Relaxed structures from a DFT study of B on O's site in HfZrO4 (P21)

They can include metastable forms and reference structures, such as a clean host or a free molecule. Learned potentials proposed many of the starting structures, and made any amorphous part.

A periodic cell (BHf16O63Zr16, charge +1), relaxed in r2SCAN:
96
Lattice="-0.0046 0 10.5321 10.0993 0 5.2652 -0.0023 10.1551 5.266" pbc="T T T"
O 2.145 0.579 1.927
Zr 1.352 2.542 2.249
Zr 3.884 0.003 2.803
O 5.267 1.278 3.892
O 0.157 6.235 3.873
O 0.353 1.64 4.037
B 0.813 3.026 4.412
O 2.916 0.659 4.593
O 7.907 0.739 4.58
O 2.829 5.758 4.563
Hf 3.925 2.507 5.029
Hf 1.078 5.127 5.428
Hf 1.232 0.013 5.515
Hf 6.226 0.001 5.452
O 1.885 3.077 5.523
O 2.165 8.286 5.941
O 7.263 3.319 6.018
O 4.883 1.294 6.48
O 9.908 1.263 6.478
O 4.849 6.361 6.474
O 4.788 3.811 6.599
O 7.223 0.729 7.196
O 2.187 0.753 7.209
O 2.115 5.72 7.16
O 7.187 5.76 7.221
Zr 6.231 2.574 7.717
Zr 6.221 7.626 7.749
Zr 1.175 7.65 7.73
Zr 1.121 2.542 7.804
Zr 3.848 5.112 8.047
Zr 3.877 0.012 8.079
Zr 8.933 0.07 8.064
Zr 8.87 5.015 8.063
O 2.903 3.234 8.479
O 2.901 8.299 8.589
O 7.921 8.338 8.615
O 8.021 3.196 8.674
O 5.27 1.274 9.133
O 0.173 6.418 9.143
O 5.213 6.37 9.141
O 0.183 1.268 9.158
O 5.265 3.834 9.271
O 5.246 8.9 9.332
O 0.206 9.045 9.327
O 0.173 3.835 9.377
O 7.949 0.683 9.847
O 2.852 0.753 9.843
O 2.831 5.847 9.803
O 7.872 5.83 9.831
Hf 3.928 2.553 10.312
Hf 3.866 7.636 10.359
Hf 8.876 7.609 10.373
Hf 8.792 2.489 10.559
Hf 1.152 5.137 10.69
Hf 6.181 5.137 10.709
O 2.269 3.364 11.098
O 7.228 8.356 11.238
O 7.179 3.368 11.281
O 2.184 8.353 11.254
O 4.852 1.296 11.732
O 4.823 6.387 11.746
O 9.905 1.251 11.816
O 9.851 6.376 11.755
O 4.856 3.857 11.873
O 4.867 8.911 11.948
O 9.9 8.9 11.947
O 9.901 3.83 12.06
O 7.237 0.791 12.421
O 2.14 5.771 12.454
O 7.179 5.816 12.468
Zr 6.187 2.597 13.006
Zr 1.156 7.591 13.014
Zr 6.231 7.644 13.026
Zr 8.888 0.002 13.349
Zr 3.855 5.074 13.312
Zr 8.881 5.122 13.366
O 3.146 3.086 13.712
O 7.923 3.259 13.909
O 2.872 8.327 13.876
O 7.956 8.37 13.865
O 5.204 6.354 14.399
O 5.301 3.833 14.588
O 0.177 8.841 14.605
O 5.232 8.89 14.612
O 7.875 5.881 15.118
Hf 8.909 2.549 15.649
Hf 3.854 7.592 15.612
Hf 8.933 7.687 15.635
Hf 6.208 5.109 15.964
Hf 1.167 10.11 15.96
Hf 6.214 10.149 15.977
O 7.249 8.372 16.522
O 9.877 6.374 16.999
O 9.943 3.812 17.211
O 4.865 8.896 17.199
O 9.924 8.892 17.218

A periodic cell (BHf16O63Zr16, charge +3), relaxed in r2SCAN:
96
Lattice="-0.0046 0 10.5321 10.0993 0 5.2652 -0.0023 10.1551 5.266" pbc="T T T"
O 2.144 0.661 1.874
Zr 1.151 2.462 2.123
Zr 3.878 0.006 2.798
O 2.627 3.161 3.506
O 5.249 1.3 3.868
O 0.144 6.274 3.892
O 0.661 1.823 4.202
O 7.877 0.762 4.537
B 1.424 3.073 4.479
O 2.971 0.632 4.622
O 2.819 5.83 4.559
Hf 3.987 2.47 5.135
Hf 6.211 0.017 5.419
Hf 1.22 0.015 5.488
Hf 1.109 5.243 5.482
O 2.076 3.186 5.786
O 2.183 8.305 5.942
O 7.213 3.302 5.971
O 9.868 1.228 6.435
O 4.887 1.284 6.506
O 4.832 6.36 6.464
O 4.82 3.807 6.649
O 2.171 0.746 7.197
O 7.178 0.802 7.165
O 2.119 5.77 7.208
O 7.154 5.775 7.19
Zr 6.261 2.602 7.746
Zr 6.197 7.642 7.728
Zr 1.111 2.549 7.777
Zr 1.186 7.661 7.755
Zr 8.844 5.124 8.025
Zr 3.874 0.016 8.069
Zr 3.85 5.105 8.067
O 2.877 3.237 8.54
O 8.1 3.254 8.643
O 2.901 8.329 8.59
O 7.903 8.329 8.632
O 0.168 1.268 9.131
O 5.269 1.287 9.134
O 5.209 6.371 9.146
O 0.175 6.43 9.164
O 0.161 3.839 9.317
O 5.255 3.827 9.304
O 5.263 8.901 9.312
O 0.144 9.085 9.283
O 2.862 0.735 9.822
O 8.012 0.715 9.762
O 2.83 5.835 9.826
O 7.845 5.848 9.826
Hf 3.911 2.53 10.313
Hf 3.857 7.643 10.347
Hf 8.886 7.621 10.35
Hf 8.835 2.507 10.459
Hf 6.246 0.017 10.691
Hf 1.134 5.136 10.668
Hf 6.17 5.111 10.703
O 2.216 3.302 11.166
O 7.172 3.298 11.212
O 2.165 8.328 11.227
O 7.359 8.523 11.369
O 4.848 1.285 11.725
O 9.881 1.256 11.783
O 4.793 6.368 11.756
O 9.82 6.4 11.791
O 4.782 3.818 11.938
O 9.882 3.836 11.905
O 4.863 8.897 11.897
O 9.957 8.87 11.889
O 7.226 0.773 12.397
O 7.153 5.797 12.441
O 2.105 5.752 12.45
Zr 6.193 2.577 12.976
Zr 1.179 7.607 13.002
Zr 6.14 7.6 12.999
Zr 8.696 9.915 13.153
Zr 8.891 0.001 13.315
Zr 3.812 5.117 13.334
Zr 8.873 5.141 13.354
O 7.893 3.286 13.871
O 7.899 8.219 13.9
O 2.892 8.331 13.859
O 5.193 6.345 14.396
O 5.146 3.813 14.571
O 0.174 8.845 14.572
O 5.259 8.894 14.577
O 7.884 5.825 15.126
Hf 8.857 2.554 15.59
Hf 3.874 7.632 15.625
Hf 8.942 7.677 15.662
Hf 6.185 5.093 15.944
Hf 1.178 10.09 15.903
O 7.26 8.392 16.518
O 9.862 6.369 17.012
O 9.873 3.826 17.159
O 4.867 8.913 17.171
O 9.928 8.891 17.201

A periodic cell (BHf16O63Zr16, charge -2, atomic moments summing to 0.7 μB), relaxed in r2SCAN:
96
Lattice="-0.0046 0 10.5321 10.0993 0 5.2652 -0.0023 10.1551 5.266" pbc="T T T"
O 2.162 0.6 1.921
Zr 1.168 2.546 2.382
Zr 3.877 0.006 2.811
O 3.023 3.141 3.27
O 0.182 1.194 3.862
O 5.265 1.261 3.868
O 0.198 6.447 3.918
B 0.317 3.773 4
O 2.861 0.724 4.577
O 7.904 0.735 4.562
O 2.882 5.819 4.563
Hf 3.863 2.549 5.071
Hf 1.159 0.018 5.423
Hf 6.221 0.011 5.436
Hf 1.155 5.183 5.442
O 2.178 8.304 5.941
O 7.227 3.247 5.952
O 2.243 3.305 5.987
O 9.895 1.268 6.448
O 4.83 1.263 6.458
O 4.842 6.349 6.457
O 4.865 3.818 6.668
O 2.148 0.706 7.19
O 7.197 0.712 7.188
O 7.194 5.778 7.182
O 2.147 5.806 7.256
Zr 6.201 2.549 7.72
Zr 1.186 2.58 7.71
Zr 1.176 7.644 7.75
Zr 6.268 7.577 7.739
Zr 3.854 0.016 8.059
Zr 9.014 4.969 8.144
Zr 3.856 5.086 8.059
O 2.904 3.236 8.609
O 2.892 8.323 8.612
O 7.932 8.379 8.602
O 7.795 3.27 8.662
O 0.186 1.304 9.128
O 5.22 1.275 9.132
O 0.181 6.356 9.139
O 5.202 6.353 9.114
O 0.219 3.832 9.293
O 5.213 3.828 9.344
O 0.187 8.863 9.343
O 5.238 8.883 9.354
O 2.846 0.744 9.838
O 7.874 0.699 9.812
O 2.846 5.828 9.841
O 7.845 5.922 9.821
Hf 8.9 2.544 10.348
Hf 8.912 7.651 10.349
Hf 3.881 2.556 10.363
Hf 3.867 7.615 10.369
Hf 1.155 5.102 10.691
Hf 6.233 5.09 10.688
O 2.215 3.33 11.209
O 2.195 8.375 11.226
O 7.244 8.381 11.246
O 7.242 3.322 11.257
O 4.848 1.279 11.736
O 9.91 1.289 11.737
O 4.866 6.356 11.718
O 9.844 6.394 11.772
O 4.867 3.82 11.924
O 4.857 8.887 11.949
O 9.921 8.902 11.933
O 9.924 3.83 11.98
O 7.208 0.735 12.438
O 2.186 5.838 12.439
O 7.189 5.785 12.466
Zr 6.218 2.569 13
Zr 1.169 7.642 12.995
Zr 6.224 7.619 13.001
Zr 8.921 0.05 13.325
Zr 3.841 5.056 13.334
Zr 8.922 5.098 13.314
Zr 8.905 10.153 13.334
O 7.943 3.245 13.87
O 2.885 8.34 13.876
O 7.945 8.297 13.871
O 5.231 6.349 14.387
O 5.272 3.818 14.6
O 0.179 8.94 14.585
O 5.242 8.893 14.602
O 7.911 5.805 15.106
Hf 8.928 2.564 15.602
Hf 3.879 7.608 15.621
Hf 8.922 7.605 15.644
Hf 6.238 5.077 15.992
Hf 1.17 10.149 15.968
Hf 6.211 10.152 15.978
O 7.242 8.352 16.491
O 9.939 6.376 17.007
O 9.857 3.818 17.056
O 4.87 8.879 17.215
O 9.901 8.906 17.197

A periodic cell (BHf16O63Zr16, atomic moments summing to 0.7 μB), relaxed in r2SCAN:
96
Lattice="-0.0046 0 10.5321 10.0993 0 5.2652 -0.0023 10.1551 5.266" pbc="T T T"
O 2.154 0.671 1.929
Zr 1.168 2.557 2.381
O 2.84 3.244 3.358
O 0.175 6.383 3.826
O 0.219 1.233 3.9
O 5.245 1.27 3.865
O 2.771 5.788 4.542
O 2.903 0.707 4.59
O 7.896 0.746 4.553
Hf 3.857 2.531 5.102
Hf 6.236 0.007 5.445
Hf 1.019 4.935 5.368
O 2.16 3.238 5.949
O 2.194 8.35 5.948
O 7.27 3.302 6.021
O 4.804 6.347 6.438
O 4.914 1.32 6.5
O 9.907 1.274 6.459
O 4.862 3.801 6.654
O 2.218 0.702 7.186
O 7.247 0.754 7.193
O 2.111 5.74 7.152
O 7.098 5.772 7.172
Zr 6.274 2.558 7.712
Zr 1.185 7.582 7.697
Zr 6.218 7.607 7.743
Zr 1.223 2.532 7.775
Zr 8.949 5.248 7.914
Zr 3.836 5.096 8.018
Zr 3.893 0.019 8.08
Zr 8.966 0.018 8.073
Zr 3.86 10.154 8.066
O 2.948 3.246 8.601
O 2.883 8.308 8.582
O 7.929 8.353 8.589
O 8.343 3.198 8.719
O 5.268 1.275 9.149
O 0.156 6.341 9.094
O 5.174 6.359 9.104
O 0.192 1.271 9.159
B 9.687 3.621 9.21
O 0.21 3.802 9.315
O 5.34 3.813 9.292
O 0.207 8.871 9.321
O 5.243 8.894 9.341
O 7.882 0.624 9.828
O 2.862 0.757 9.842
O 2.838 5.821 9.794
O 7.816 5.919 9.752
Hf 3.867 7.625 10.344
Hf 3.917 2.56 10.353
Hf 8.912 7.616 10.353
Hf 8.757 2.317 10.687
Hf 1.166 5.089 10.65
Hf 6.211 5.14 10.681
Hf 1.197 10.147 10.684
O 2.21 3.285 11.197
O 2.199 8.35 11.213
O 7.246 8.381 11.231
O 7.181 3.368 11.273
O 9.853 6.297 11.685
O 4.834 6.378 11.717
O 9.992 1.196 11.832
O 4.859 1.278 11.753
O 4.809 3.828 11.918
O 4.872 8.918 11.941
O 9.919 8.869 11.93
O 9.905 3.743 12.063
O 7.315 0.861 12.367
O 2.127 5.79 12.42
O 7.19 5.815 12.44
Zr 6.173 2.589 13.018
Zr 1.19 7.649 12.981
Zr 6.221 7.63 12.998
Zr 3.799 5.088 13.331
Zr 8.894 5.087 13.322
O 7.894 3.274 13.913
O 2.89 8.333 13.857
O 7.937 8.321 13.852
O 5.19 6.335 14.374
O 5.204 3.804 14.596
O 0.189 8.898 14.595
O 5.228 8.87 14.612
O 7.872 5.834 15.102
Hf 8.933 2.559 15.611
Hf 3.821 7.573 15.605
Hf 8.905 7.652 15.591
Hf 6.187 5.089 15.949
Hf 1.182 10.149 15.97
Hf 6.182 10.12 15.98
O 7.238 8.359 16.513
O 9.921 6.401 16.932
O 9.892 3.854 17.08
O 4.866 8.886 17.216
O 9.91 8.884 17.191
Zr 8.929 10.153 18.623

A periodic cell (BHf16O63Zr16, charge +2, atomic moments summing to 0.7 μB), relaxed in r2SCAN:
96
Lattice="-0.0046 0 10.5321 10.0993 0 5.2652 -0.0023 10.1551 5.266" pbc="T T T"
O 2.146 0.627 1.911
Zr 1.333 2.547 2.229
Zr 3.877 0.008 2.803
O 3.061 3.116 3.229
O 5.268 1.283 3.883
O 0.152 6.223 3.87
O 0.486 1.655 4.122
B 0.934 2.968 4.547
O 2.945 0.644 4.61
O 7.906 0.742 4.578
O 2.82 5.776 4.563
Hf 3.955 2.498 5.043
Hf 1.094 5.175 5.455
O 1.936 3.079 5.607
O 2.168 8.299 5.948
O 7.27 3.332 6.023
O 4.891 1.298 6.485
O 9.91 1.27 6.496
O 4.837 6.366 6.472
O 4.798 3.811 6.6
O 2.176 0.74 7.218
O 7.208 0.735 7.19
O 2.115 5.735 7.172
O 7.165 5.779 7.205
Zr 6.237 2.581 7.717
Zr 6.204 7.641 7.74
Zr 1.174 7.657 7.74
Zr 1.118 2.537 7.81
Zr 8.833 5.062 8.026
Zr 3.878 0.013 8.077
Zr 3.853 5.109 8.051
O 2.902 3.231 8.485
O 2.897 8.312 8.589
O 7.918 8.331 8.607
O 8.062 3.206 8.676
O 5.279 1.277 9.135
O 0.173 6.417 9.147
O 5.215 6.371 9.142
O 0.184 1.262 9.165
O 5.27 3.832 9.27
O 5.248 8.902 9.318
O 0.194 9.051 9.319
O 0.166 3.832 9.37
O 2.861 0.741 9.841
O 7.978 0.69 9.831
O 2.835 5.836 9.807
O 7.872 5.816 9.823
Hf 3.929 2.542 10.308
Hf 3.864 7.637 10.353
Hf 8.871 7.607 10.36
Hf 8.767 2.478 10.538
Hf 1.146 5.138 10.683
Hf 6.172 5.136 10.705
Hf 6.218 10.151 10.705
Hf 1.235 10.153 10.788
O 2.244 3.324 11.1
O 2.177 8.326 11.25
O 7.235 8.368 11.241
O 7.17 3.351 11.264
O 4.856 1.297 11.733
O 4.815 6.385 11.749
O 9.899 1.257 11.818
O 9.85 6.388 11.759
O 4.837 3.848 11.881
O 4.86 8.91 11.932
O 9.905 8.895 11.928
O 9.898 3.839 12.016
O 7.247 0.798 12.405
O 2.125 5.748 12.455
O 7.173 5.806 12.458
Zr 6.191 2.594 13.001
Zr 1.163 7.588 13.015
Zr 6.207 7.633 13.013
Zr 3.847 5.082 13.316
Zr 8.878 10.153 13.283
Zr 8.876 5.124 13.364
O 7.923 3.26 13.902
O 2.878 8.323 13.872
O 7.947 8.349 13.852
O 5.199 6.354 14.4
O 5.283 3.828 14.578
O 0.177 8.835 14.598
O 5.239 8.892 14.598
O 7.871 5.878 15.112
Hf 8.899 2.545 15.646
Hf 3.856 7.609 15.615
Hf 8.932 7.686 15.636
Hf 1.17 10.107 15.948
Hf 6.194 5.115 15.952
Hf 6.215 10.152 15.974
O 7.25 8.383 16.514
O 9.862 6.373 16.999
O 9.949 3.825 17.229
O 4.862 8.908 17.186
O 9.928 8.89 17.215
Zr 8.891 10.153 18.608

A periodic cell (BHf16O63Zr16, charge +5), relaxed in r2SCAN:
96
Lattice="-0.0046 0 10.5321 10.0993 0 5.2652 -0.0023 10.1551 5.266" pbc="T T T"
O 2.161 0.701 1.837
Zr 1.179 2.484 2.064
O 2.698 3.225 3.469
O 5.078 1.272 3.848
O 0.148 6.054 3.903
O 0.43 2.731 4.093
B 1.801 2.573 4.523
O 2.363 1.202 4.563
O 2.799 5.838 4.55
Hf 4.114 2.579 5.178
Hf 6.213 0.001 5.405
Hf 1.158 5.179 5.561
O 2.158 3.239 5.783
O 7.259 3.353 6.003
O 2.263 8.351 6.058
O 9.902 1.22 6.373
O 4.867 1.252 6.456
O 4.839 6.362 6.483
O 4.878 3.821 6.66
O 7.201 0.847 7.086
O 2.212 0.675 7.189
O 2.152 5.823 7.179
O 7.175 5.849 7.162
Zr 1.149 2.47 7.751
Zr 6.295 2.587 7.763
Zr 6.207 7.641 7.759
Zr 1.193 7.679 7.796
Zr 8.785 5.07 7.98
Zr 3.864 10.147 7.96
Zr 3.867 5.089 8.083
O 2.884 3.232 8.506
O 8.014 3.292 8.709
O 7.867 8.392 8.693
O 2.746 8.595 8.818
O 0.14 1.191 9.058
O 5.272 1.27 9.108
O 5.188 6.373 9.146
O 0.17 6.42 9.154
O 0.177 3.799 9.296
O 5.235 3.828 9.314
O 5.218 8.9 9.31
O 0.076 9.089 9.322
O 7.964 0.697 9.655
O 2.847 0.75 9.81
O 2.799 5.886 9.768
O 7.798 5.896 9.781
Hf 3.914 2.515 10.298
Hf 3.883 7.603 10.364
Hf 8.871 7.564 10.379
Hf 8.72 2.369 10.522
Hf 1.122 5.129 10.646
Hf 6.178 5.102 10.707
Hf 1.243 9.914 10.838
O 2.232 3.33 11.131
O 7.174 3.366 11.256
O 2.212 8.23 11.355
O 7.426 8.588 11.423
O 9.998 1.178 11.627
O 4.899 1.264 11.695
O 4.798 6.335 11.76
O 9.874 6.369 11.783
O 9.928 3.794 11.867
O 9.995 8.842 11.924
O 4.88 8.868 11.903
O 4.79 3.785 11.954
O 7.386 0.931 12.232
O 2.115 5.693 12.442
O 7.198 5.848 12.408
Zr 6.203 2.572 12.977
Zr 6.136 7.566 13.017
Zr 1.185 7.48 13.097
Zr 8.647 9.853 13.094
Zr 3.814 5.081 13.328
Zr 8.89 5.112 13.33
Zr 3.879 10.137 13.353
O 7.899 3.312 13.858
O 7.854 8.211 13.939
O 2.862 8.332 13.925
O 5.189 6.327 14.401
O 5.241 3.821 14.575
O 0.176 8.727 14.626
O 5.247 8.872 14.604
O 7.779 0.824 14.963
O 7.898 5.829 15.106
Hf 8.848 2.544 15.565
Hf 3.868 7.602 15.634
Hf 8.91 7.636 15.673
Hf 6.219 5.125 15.944
Hf 1.185 10.051 15.891
Hf 6.247 10.153 15.919
O 7.293 8.452 16.58
O 9.866 6.335 17.016
O 9.875 3.807 17.146
O 4.881 8.916 17.205
O 9.953 8.807 17.271
Zr 8.871 10.11 18.552

A periodic cell (BHf16O63Zr16, charge +4, atomic moments summing to 0.6 μB), relaxed in r2SCAN:
96
Lattice="-0.0046 0 10.5321 10.0993 0 5.2652 -0.0023 10.1551 5.266" pbc="T T T"
O 2.158 0.656 1.841
Zr 1.152 2.404 2.214
O 2.784 3.275 3.507
O 5.009 1.262 3.849
O 0.159 6.159 3.888
O 0.488 3.314 4.178
O 7.811 0.765 4.504
O 2.003 1.345 4.453
O 2.814 5.837 4.546
B 1.804 2.78 4.563
Hf 4.144 2.615 5.173
Hf 1.144 5.198 5.523
O 2.238 3.293 5.848
O 7.252 3.304 5.978
O 2.229 8.334 6.019
O 9.896 1.207 6.353
O 4.869 1.255 6.444
O 4.844 6.349 6.478
O 4.898 3.821 6.666
O 2.221 0.726 7.13
O 7.178 0.736 7.157
O 2.155 5.821 7.178
O 7.19 5.807 7.175
Zr 6.216 7.625 7.734
Zr 1.147 2.49 7.774
Zr 6.286 2.554 7.756
Zr 1.163 7.671 7.775
Zr 3.884 10.098 7.912
Zr 8.834 5.08 7.984
Zr 3.863 5.098 8.084
O 2.872 3.255 8.541
O 8.024 3.254 8.64
O 7.911 8.303 8.627
O 2.789 8.527 8.753
O 0.143 1.202 9.059
O 5.248 1.266 9.1
O 0.182 6.38 9.142
O 5.217 6.359 9.148
O 0.181 3.789 9.325
O 5.244 3.812 9.316
O 5.224 8.895 9.284
O 0.141 9.007 9.334
O 7.946 0.727 9.797
O 2.822 0.755 9.782
O 2.822 5.85 9.801
O 7.867 5.782 9.814
Hf 3.888 2.52 10.311
Hf 8.809 2.471 10.427
Hf 3.887 7.601 10.369
Hf 8.869 7.562 10.371
Hf 1.142 5.086 10.682
Hf 6.19 5.08 10.716
Hf 6.214 10.105 10.691
Hf 1.166 9.973 10.844
O 2.199 3.257 11.205
O 7.193 3.269 11.237
O 2.212 8.293 11.319
O 7.254 8.382 11.252
O 9.92 1.221 11.657
O 4.86 1.253 11.671
O 4.823 6.337 11.753
O 9.87 6.367 11.774
O 9.955 3.808 11.914
O 4.851 8.87 11.911
O 9.932 8.854 11.922
O 4.811 3.779 11.954
O 7.192 0.718 12.415
O 2.139 5.728 12.444
O 7.194 5.779 12.441
Zr 6.206 2.525 12.979
Zr 6.216 7.603 13.01
Zr 1.177 7.517 13.06
Zr 8.849 10.11 13.211
Zr 3.85 5.105 13.32
Zr 8.902 5.087 13.33
Zr 3.875 10.138 13.339
O 7.928 3.237 13.835
O 2.849 8.341 13.911
O 7.92 8.296 13.875
O 5.212 6.336 14.4
O 5.295 3.819 14.574
O 0.161 8.771 14.604
O 5.235 8.874 14.584
O 7.905 5.819 15.092
Hf 8.868 2.53 15.576
Hf 3.865 7.594 15.615
Hf 8.903 7.625 15.62
Hf 1.172 10.056 15.883
Hf 6.238 10.14 15.914
Hf 6.235 5.128 15.951
O 7.249 8.367 16.511
O 9.878 6.329 16.999
O 9.893 3.777 17.189
O 9.917 8.829 17.245
O 4.865 8.88 17.167
Zr 8.851 10.105 18.578

A periodic cell (BHf16O63Zr16, charge -3), relaxed in r2SCAN:
96
Lattice="-0.0046 0 10.5321 10.0993 0 5.2652 -0.0023 10.1551 5.266" pbc="T T T"
B 1.747 0.225 2.306
Zr 1.239 2.408 2.455
O 2.94 3.174 3.343
O 5.292 1.299 3.92
O 0.204 6.372 3.85
O 0.127 1.383 4.011
O 0.163 3.874 4.107
O 7.9 0.733 4.528
O 2.889 5.742 4.563
O 3.02 0.698 4.784
Hf 3.914 2.537 5.12
Hf 1.211 0.038 5.351
Hf 6.238 0.012 5.436
Hf 1.177 5.109 5.451
O 2.101 8.154 5.787
O 2.197 3.257 5.96
O 7.232 3.269 5.955
O 9.802 1.34 6.39
O 4.891 1.283 6.524
O 4.861 6.334 6.458
O 4.887 3.806 6.694
O 2.119 0.666 7.219
O 7.243 0.687 7.171
O 2.164 5.748 7.203
O 7.221 5.789 7.189
Zr 1.178 2.542 7.728
Zr 6.199 7.635 7.724
Zr 1.245 7.806 7.684
Zr 6.263 2.506 7.754
Zr 9.092 0.041 8.015
Zr 3.859 0.006 8.056
Zr 3.852 5.079 8.082
Zr 8.954 5.074 8.057
Zr 3.799 10.115 8.092
O 2.908 3.195 8.594
O 7.951 3.254 8.601
O 3.067 8.064 8.557
O 7.932 8.315 8.568
O 0.16 1.31 9.112
O 5.222 1.255 9.14
O 5.274 6.313 9.136
O 0.223 6.4 9.138
O 0.218 3.849 9.301
O 0.152 8.896 9.341
O 5.281 8.868 9.339
O 5.242 3.782 9.359
O 2.847 0.695 9.846
O 7.882 0.756 9.812
O 7.912 5.777 9.836
O 2.903 5.723 9.884
Hf 8.91 7.611 10.315
Hf 3.859 2.508 10.385
Hf 8.923 2.575 10.384
Hf 3.911 7.586 10.369
Hf 6.229 0.008 10.685
Hf 1.165 5.091 10.714
Hf 6.231 5.057 10.705
O 2.194 3.277 11.221
O 7.215 3.268 11.235
O 2.191 8.331 11.16
O 7.183 8.29 11.179
O 4.857 1.265 11.738
O 4.864 6.326 11.743
O 9.906 6.361 11.733
O 9.896 1.293 11.753
O 9.729 8.849 11.769
O 9.918 3.827 11.947
O 4.856 8.889 11.927
O 4.856 3.792 11.953
O 7.2 0.699 12.442
O 2.155 5.793 12.463
O 7.216 5.777 12.459
Zr 6.22 2.528 13.024
Zr 6.259 7.638 12.984
Zr 1.171 7.664 12.963
Zr 8.934 0.028 13.309
Zr 3.858 5.064 13.331
Zr 8.966 5.15 13.319
O 7.939 3.274 13.842
O 2.924 8.286 13.815
O 7.958 8.302 13.849
O 5.24 6.35 14.387
O 0.177 8.891 14.499
O 5.257 3.833 14.605
O 5.254 8.889 14.569
O 7.92 5.804 15.102
Hf 8.923 2.591 15.593
Hf 3.889 7.596 15.598
Hf 8.922 7.635 15.614
Hf 6.238 5.074 15.982
Hf 1.14 10.116 15.992
O 7.23 8.35 16.479
O 9.907 6.386 17.005
O 9.879 3.85 17.147
O 4.829 8.858 17.143
O 9.915 8.918 17.143
